Relaxed structures from a DFT study of these cases:
- a 2-atom W cluster on β-Si3N4(0001) with 6.0 Si-H and 6.0 NH per nm²
- a single W adatom on β-Si3N4(0001) with 6.0 Si-H and 6.0 NH per nm²
- a 3-atom W cluster on β-Si3N4(0001) with 6.0 Si-H and 6.0 NH per nm²

They can include metastable forms and reference structures, such as a clean host or a free molecule. Learned potentials proposed many of the starting structures, and made any amorphous part.

A slab (H36N60Si45W2), relaxed in rev-vdW-DF2 with the first 60 atoms held:
143
Lattice="13.1581 0 0 -6.5791 11.3953 0 0 0 26.7" pbc="T T F"
H 10.907 0.976 2
H 6.859 1.36 2
H 1.971 1.461 2
H 4.328 4.775 2
H 0.28 5.159 2
H 8.55 5.26 2
H -2.251 8.573 2
H 6.859 8.957 2
H 1.971 9.058 2
H 4.547 1.866 2.36
H -0.658 2.726 2.36
H 9.269 3.005 2.36
H -2.032 5.664 2.36
H 5.922 6.525 2.36
H 2.69 6.803 2.36
H 4.547 9.463 2.36
H -0.657 10.323 2.36
H -3.889 10.601 2.36
N 8.772 0 3.197
Si 10.487 0.212 3.197
Si 7.731 1.379 3.197
Si 1.52 2.207 3.197
N -0.204 2.392 3.197
N 4.609 2.426 3.197
N 8.752 2.779 3.197
N 2.193 3.798 3.197
Si 3.908 4.011 3.197
Si 1.152 5.177 3.197
Si 8.099 6.006 3.197
N -1.97 6.225 3.197
N 6.376 6.19 3.197
N 2.173 6.577 3.197
N -4.386 7.597 3.197
Si -2.672 7.809 3.197
Si 7.731 8.975 3.197
Si 1.52 9.804 3.197
N -0.204 9.989 3.197
N 4.609 10.023 3.197
N -4.406 10.375 3.197
N 4.386 0 4.649
N 10.985 1.02 4.649
N 1.97 1.372 4.649
N 6.782 1.406 4.649
Si 5.059 1.591 4.649
Si -1.152 2.42 4.649
Si 9.251 3.586 4.649
N -2.193 3.798 4.649
N 4.406 4.818 4.649
N 0.203 5.205 4.649
N 8.549 5.171 4.649
Si -1.52 5.39 4.649
Si 5.427 6.218 4.649
Si 2.672 7.384 4.649
N 4.386 7.597 4.649
N -2.173 8.617 4.649
N 1.97 8.969 4.649
N 6.782 9.003 4.649
Si 5.059 9.188 4.649
Si -1.152 10.017 4.649
Si -3.908 11.183 4.649
Si 10.499 0.202 6.107
Si 7.739 1.38 6.104
Si 1.502 2.201 6.119
N -0.227 2.405 6.109
N 4.626 2.416 6.114
N 8.75 2.793 6.114
N 2.192 3.791 6.129
Si 3.909 4.003 6.113
Si 1.151 5.175 6.111
Si 8.077 6.008 6.112
N -1.965 6.22 6.11
N 6.345 6.198 6.126
N 2.183 6.583 6.111
N 8.762 7.596 6.129
Si -2.678 7.805 6.104
Si 7.738 8.992 6.119
Si 1.523 9.794 6.111
N -0.208 9.973 6.111
N 4.613 10.001 6.125
N -4.367 10.374 6.106
N 2.201 11.388 6.133
Si -3.883 11.226 7.55
N 10.989 1.011 7.563
N 1.922 1.351 7.555
N 6.81 1.38 7.558
Si 5.095 1.604 7.585
Si -1.174 2.45 7.574
Si 9.211 3.613 7.588
N 4.377 4.798 7.576
N 0.202 5.174 7.552
N 8.522 5.201 7.575
Si -1.512 5.393 7.579
Si 5.412 6.186 7.612
Si 2.653 7.353 7.604
N -2.204 8.617 7.562
N 1.984 8.967 7.573
N 6.822 9.07 7.587
Si 5.108 9.182 7.59
Si -1.151 9.993 7.573
N 4.418 0.006 7.658
N 10.924 3.817 7.653
N 4.382 7.602 7.733
Si 10.459 0.295 9.038
N -0.207 2.517 8.966
N 4.638 2.465 9
N 8.718 2.726 8.991
N 6.411 6.177 9.014
N -2.003 6.271 8.986
N 2.125 6.445 8.976
Si -2.699 7.834 9.044
Si 1.533 9.767 9.043
N -0.167 9.954 8.996
N -4.227 10.359 9.048
Si 7.696 1.344 9.051
Si 3.861 4.005 9.061
Si 1.098 5.028 9.054
Si 8.124 6.033 9.06
N 4.629 10.062 9.092
Si 1.459 2.015 9.158
N 2.172 3.671 9.23
N -4.415 7.649 9.215
Si 7.658 9.05 9.175
N 2.193 11.368 9.2
H -3.312 10.067 9.416
H 3.98 9.413 9.567
H 4.463 1.855 9.801
H -0.72 2.529 9.848
H -2.012 5.71 9.838
H 5.951 6.549 9.847
H 2.673 6.638 9.817
H -0.623 10.32 9.832
H 9.148 3.051 9.857
H 10.953 1.049 10.225
H 6.785 1.345 10.224
H 4.338 4.822 10.212
H 0.176 5.128 10.214
H 8.591 5.215 10.215
H -2.201 8.645 10.197
H 2.025 8.956 10.2
W 6.19 10.116 10.776
W -5.174 11.372 10.79
H 0.857 1.34 11.76
H -5.785 10.141 12.187

A slab (H36N60Si45W3, net moment 2 μB), relaxed in r2SCAN+rVV10 with the first 60 atoms held:
144
Lattice="13.1581 0 0 -6.5791 11.3953 0 0 0 26.7" pbc="T T F"
H 10.907 0.976 2
H 6.859 1.36 2
H 1.971 1.461 2
H 4.328 4.775 2
H 0.28 5.159 2
H 8.55 5.26 2
H -2.251 8.573 2
H 6.859 8.957 2
H 1.971 9.058 2
H 4.547 1.866 2.36
H -0.658 2.726 2.36
H 9.269 3.005 2.36
H -2.032 5.664 2.36
H 5.922 6.525 2.36
H 2.69 6.803 2.36
H 4.547 9.463 2.36
H -0.657 10.323 2.36
H -3.889 10.601 2.36
N 8.772 0 3.197
Si 10.487 0.212 3.197
Si 7.731 1.379 3.197
Si 1.52 2.207 3.197
N -0.204 2.392 3.197
N 4.609 2.426 3.197
N 8.752 2.779 3.197
N 2.193 3.798 3.197
Si 3.908 4.011 3.197
Si 1.152 5.177 3.197
Si 8.099 6.006 3.197
N -1.97 6.225 3.197
N 6.376 6.19 3.197
N 2.173 6.577 3.197
N -4.386 7.597 3.197
Si -2.672 7.809 3.197
Si 7.731 8.975 3.197
Si 1.52 9.804 3.197
N -0.204 9.989 3.197
N 4.609 10.023 3.197
N -4.406 10.375 3.197
N 4.386 0 4.649
N 10.985 1.02 4.649
N 1.97 1.372 4.649
N 6.782 1.406 4.649
Si 5.059 1.591 4.649
Si -1.152 2.42 4.649
Si 9.251 3.586 4.649
N -2.193 3.798 4.649
N 4.406 4.818 4.649
N 0.203 5.205 4.649
N 8.549 5.171 4.649
Si -1.52 5.39 4.649
Si 5.427 6.218 4.649
Si 2.672 7.384 4.649
N 4.386 7.597 4.649
N -2.173 8.617 4.649
N 1.97 8.969 4.649
N 6.782 9.003 4.649
Si 5.059 9.188 4.649
Si -1.152 10.017 4.649
Si -3.908 11.183 4.649
N 8.782 0.002 6.113
Si 10.5 0.189 6.103
Si 7.749 1.387 6.094
Si 1.493 2.207 6.103
N -0.23 2.417 6.104
N 4.627 2.412 6.109
N 8.756 2.802 6.109
N 2.189 3.789 6.113
Si 3.906 3.991 6.095
Si 1.155 5.173 6.093
Si 8.082 6.017 6.095
N -1.96 6.227 6.098
N 6.353 6.182 6.109
N 2.167 6.585 6.098
N 8.766 7.605 6.113
Si -2.677 7.809 6.093
Si 7.744 8.999 6.103
Si 1.522 9.809 6.093
N -0.207 9.979 6.098
N 4.6 9.988 6.104
N -4.371 10.386 6.104
N 11.028 0.97 7.541
N 1.905 1.36 7.541
N 6.827 1.383 7.546
Si -1.211 2.415 7.542
N 4.363 4.792 7.546
N 0.205 5.174 7.539
N 8.546 5.22 7.547
N -2.201 8.631 7.539
N 1.996 8.986 7.539
Si 5.093 9.139 7.542
N 6.804 9.066 7.541
Si -3.882 11.237 7.542
N 4.417 0.012 7.649
Si 5.115 1.599 7.573
Si 9.216 3.63 7.573
N 10.939 3.819 7.649
Si -1.514 5.402 7.558
Si 5.406 6.166 7.573
Si 2.657 7.383 7.558
N 4.381 7.565 7.65
Si -1.144 10.005 7.558
N -2.014 6.29 8.947
N 2.138 6.507 8.946
N -0.125 9.993 8.947
Si 7.763 1.336 9.016
N -0.274 2.504 9.027
N 4.618 2.472 8.96
N 8.71 2.762 8.96
Si 3.855 4.004 9.017
Si 1.142 5.116 9.001
Si 8.117 6.054 9.017
N 6.409 6.16 8.961
Si -2.721 7.848 9.001
Si 1.578 9.826 9.001
N 4.548 9.906 9.027
N -4.273 10.38 9.027
Si 10.621 0.278 9.126
Si 1.509 2.058 9.126
Si 7.607 9.06 9.126
N 8.861 0.001 9.171
N 2.151 3.72 9.171
N 8.724 7.672 9.171
H -0.436 3.434 9.417
H 3.823 9.301 9.417
H -3.386 10.057 9.417
H 4.595 1.921 9.809
H 9.209 3.01 9.805
H -2.104 5.725 9.782
H 5.944 6.469 9.805
H 2.667 6.716 9.784
H -0.57 10.349 9.783
H 0.196 5.143 10.148
H -2.224 8.655 10.147
H 2.029 8.991 10.147
H 6.837 1.331 10.171
H 4.314 4.809 10.171
H 8.585 5.254 10.171
W 1.382 0.082 10.717
W 12.396 1.156 10.718
W 5.959 10.157 10.718
H 11.491 0.032 11.869
H 0.86 1.428 11.868
H 7.387 9.937 11.868

A slab (H36N60Si45W3, net moment 2 μB), relaxed in PBEsol with the first 60 atoms held:
144
Lattice="13.1581 0 0 -6.5791 11.3953 0 0 0 26.7" pbc="T T F"
H 10.907 0.976 2
H 6.859 1.36 2
H 1.971 1.461 2
H 4.328 4.775 2
H 0.28 5.159 2
H 8.55 5.26 2
H -2.251 8.573 2
H 6.859 8.957 2
H 1.971 9.058 2
H 4.547 1.866 2.36
H -0.658 2.726 2.36
H 9.269 3.005 2.36
H -2.032 5.664 2.36
H 5.922 6.525 2.36
H 2.69 6.803 2.36
H 4.547 9.463 2.36
H -0.657 10.323 2.36
H -3.889 10.601 2.36
N 8.772 0 3.197
Si 10.487 0.212 3.197
Si 7.731 1.379 3.197
Si 1.52 2.207 3.197
N -0.204 2.392 3.197
N 4.609 2.426 3.197
N 8.752 2.779 3.197
N 2.193 3.798 3.197
Si 3.908 4.011 3.197
Si 1.152 5.177 3.197
Si 8.099 6.006 3.197
N -1.97 6.225 3.197
N 6.376 6.19 3.197
N 2.173 6.577 3.197
N -4.386 7.597 3.197
Si -2.672 7.809 3.197
Si 7.731 8.975 3.197
Si 1.52 9.804 3.197
N -0.204 9.989 3.197
N 4.609 10.023 3.197
N -4.406 10.375 3.197
N 4.386 0 4.649
N 10.985 1.02 4.649
N 1.97 1.372 4.649
N 6.782 1.406 4.649
Si 5.059 1.591 4.649
Si -1.152 2.42 4.649
Si 9.251 3.586 4.649
N -2.193 3.798 4.649
N 4.406 4.818 4.649
N 0.203 5.205 4.649
N 8.549 5.171 4.649
Si -1.52 5.39 4.649
Si 5.427 6.218 4.649
Si 2.672 7.384 4.649
N 4.386 7.597 4.649
N -2.173 8.617 4.649
N 1.97 8.969 4.649
N 6.782 9.003 4.649
Si 5.059 9.188 4.649
Si -1.152 10.017 4.649
Si -3.908 11.183 4.649
N 8.782 0.003 6.125
Si 10.501 0.195 6.111
Si 7.744 1.386 6.102
Si 1.497 2.203 6.111
N -0.228 2.421 6.11
N 4.625 2.412 6.115
N 8.757 2.8 6.115
N 2.19 3.788 6.125
Si 3.907 3.996 6.102
Si 1.15 5.169 6.1
Si 8.086 6.014 6.102
N -1.963 6.228 6.103
N 6.355 6.184 6.115
N 2.167 6.581 6.103
N 8.765 7.604 6.125
Si -2.678 7.815 6.1
Si 7.738 8.997 6.111
Si 1.528 9.807 6.1
N -0.204 9.981 6.103
N 4.596 9.988 6.11
N -4.369 10.382 6.11
N 0.198 5.175 7.548
N -2.197 8.636 7.548
N 1.998 8.98 7.548
N 11.032 0.971 7.556
N 1.903 1.356 7.556
N 6.824 1.388 7.56
Si 5.108 1.606 7.588
Si -1.205 2.419 7.556
Si 9.213 3.621 7.588
N 4.369 4.792 7.56
N 8.544 5.216 7.56
Si -1.525 5.408 7.57
Si 5.416 6.168 7.588
Si 2.658 7.372 7.57
Si 5.086 9.143 7.556
N 6.801 9.069 7.556
Si -1.134 10.012 7.57
Si -3.882 11.229 7.556
N 4.418 0.013 7.669
N 10.937 3.82 7.669
N 4.381 7.562 7.669
Si 7.756 1.329 9.036
N 4.612 2.473 8.988
N 8.711 2.758 8.988
Si 3.851 4.014 9.037
Si 1.131 5.107 9.016
Si 8.129 6.053 9.036
N 6.414 6.165 8.988
N -2.022 6.294 8.968
N 2.139 6.498 8.968
Si -2.722 7.862 9.016
Si 1.591 9.822 9.016
N -0.118 9.999 8.968
N -0.275 2.506 9.055
N 4.546 9.904 9.055
N -4.271 10.38 9.055
N 8.869 0.001 9.204
Si 10.632 0.29 9.152
Si 1.514 2.043 9.152
N 2.146 3.715 9.203
N 8.723 7.68 9.203
Si 7.591 9.063 9.152
H -0.42 3.461 9.432
H 3.792 9.301 9.432
H -3.372 10.029 9.432
H 4.541 1.894 9.826
H 9.253 2.982 9.824
H -2.145 5.712 9.799
H 5.95 6.525 9.824
H 2.702 6.684 9.8
H -0.56 10.395 9.8
H 6.808 1.322 10.191
H 4.319 4.838 10.191
H 0.154 5.135 10.157
H 8.61 5.235 10.191
H -2.209 8.694 10.157
H 2.055 8.962 10.156
W 1.383 0.059 10.724
W 12.415 1.168 10.724
W 5.939 10.168 10.724
H 11.505 0.054 11.886
H 0.874 1.405 11.885
H 7.358 9.936 11.885

A slab (H36N60Si45W3, net moment 2 μB), relaxed in rev-vdW-DF2 with the first 60 atoms held:
144
Lattice="13.1581 0 0 -6.5791 11.3953 0 0 0 26.7" pbc="T T F"
H 10.907 0.976 2
H 6.859 1.36 2
H 1.971 1.461 2
H 4.328 4.775 2
H 0.28 5.159 2
H 8.55 5.26 2
H -2.251 8.573 2
H 6.859 8.957 2
H 1.971 9.058 2
H 4.547 1.866 2.36
H -0.658 2.726 2.36
H 9.269 3.005 2.36
H -2.032 5.664 2.36
H 5.922 6.525 2.36
H 2.69 6.803 2.36
H 4.547 9.463 2.36
H -0.657 10.323 2.36
H -3.889 10.601 2.36
N 8.772 0 3.197
Si 10.487 0.212 3.197
Si 7.731 1.379 3.197
Si 1.52 2.207 3.197
N -0.204 2.392 3.197
N 4.609 2.426 3.197
N 8.752 2.779 3.197
N 2.193 3.798 3.197
Si 3.908 4.011 3.197
Si 1.152 5.177 3.197
Si 8.099 6.006 3.197
N -1.97 6.225 3.197
N 6.376 6.19 3.197
N 2.173 6.577 3.197
N -4.386 7.597 3.197
Si -2.672 7.809 3.197
Si 7.731 8.975 3.197
Si 1.52 9.804 3.197
N -0.204 9.989 3.197
N 4.609 10.023 3.197
N -4.406 10.375 3.197
N 4.386 0 4.649
N 10.985 1.02 4.649
N 1.97 1.372 4.649
N 6.782 1.406 4.649
Si 5.059 1.591 4.649
Si -1.152 2.42 4.649
Si 9.251 3.586 4.649
N -2.193 3.798 4.649
N 4.406 4.818 4.649
N 0.203 5.205 4.649
N 8.549 5.171 4.649
Si -1.52 5.39 4.649
Si 5.427 6.218 4.649
Si 2.672 7.384 4.649
N 4.386 7.597 4.649
N -2.173 8.617 4.649
N 1.97 8.969 4.649
N 6.782 9.003 4.649
Si 5.059 9.188 4.649
Si -1.152 10.017 4.649
Si -3.908 11.183 4.649
N 8.782 0.003 6.129
Si 10.504 0.195 6.118
Si 7.742 1.387 6.109
Si 1.496 2.201 6.118
N -0.23 2.418 6.115
N 4.628 2.411 6.121
N 8.756 2.802 6.12
N 2.19 3.788 6.129
Si 3.909 3.997 6.11
Si 1.149 5.171 6.107
Si 8.085 6.012 6.109
N -1.962 6.226 6.109
N 6.353 6.182 6.121
N 2.168 6.583 6.109
N 8.764 7.604 6.129
Si -2.676 7.815 6.107
Si 7.737 8.999 6.118
Si 1.526 9.805 6.107
N -0.206 9.981 6.109
N 4.6 9.988 6.115
N -4.371 10.386 6.115
N 11.036 0.963 7.57
N 1.896 1.357 7.57
N 6.827 1.391 7.575
Si 5.11 1.605 7.598
Si -1.204 2.415 7.566
Si 9.213 3.623 7.597
N 4.37 4.788 7.575
N 0.205 5.178 7.564
N 8.54 5.217 7.575
Si -1.518 5.406 7.579
Si 5.414 6.167 7.598
Si 2.656 7.378 7.579
N -2.197 8.628 7.565
N 1.992 8.984 7.564
Si 5.09 9.145 7.566
N 6.806 9.076 7.57
Si -1.138 10.007 7.579
Si -3.886 11.231 7.566
N 4.416 0.013 7.67
N 10.939 3.818 7.67
N 4.382 7.565 7.67
N 4.613 2.467 9.003
N 8.715 2.761 9.003
Si 1.132 5.121 9.042
N 6.409 6.167 9.004
N -2.012 6.284 8.985
N 2.142 6.511 8.986
Si -2.71 7.854 9.042
Si 1.578 9.815 9.042
N -0.131 9.995 8.985
Si 7.754 1.335 9.061
N -0.28 2.505 9.072
Si 3.859 4.013 9.061
Si 8.124 6.047 9.061
N 4.55 9.9 9.072
N -4.269 10.386 9.072
Si 10.623 0.284 9.17
Si 1.514 2.054 9.17
N 2.148 3.725 9.216
N -4.428 7.672 9.217
Si 7.601 9.058 9.17
N 2.279 11.393 9.216
H -0.444 3.447 9.459
H 3.816 9.287 9.459
H -3.372 10.057 9.459
H 4.572 1.895 9.848
H 9.237 3.007 9.846
H -2.106 5.708 9.823
H 5.935 6.497 9.847
H 2.685 6.721 9.824
H -0.584 10.362 9.824
H 6.817 1.332 10.217
H 4.324 4.826 10.218
H 0.175 5.154 10.19
H 8.595 5.237 10.218
H -2.203 8.667 10.19
H 2.028 8.969 10.19
W 1.389 0.075 10.771
W 12.398 1.165 10.77
W 5.95 10.154 10.771
H 11.488 0.048 11.939
H 0.876 1.423 11.939
H 7.374 9.924 11.937
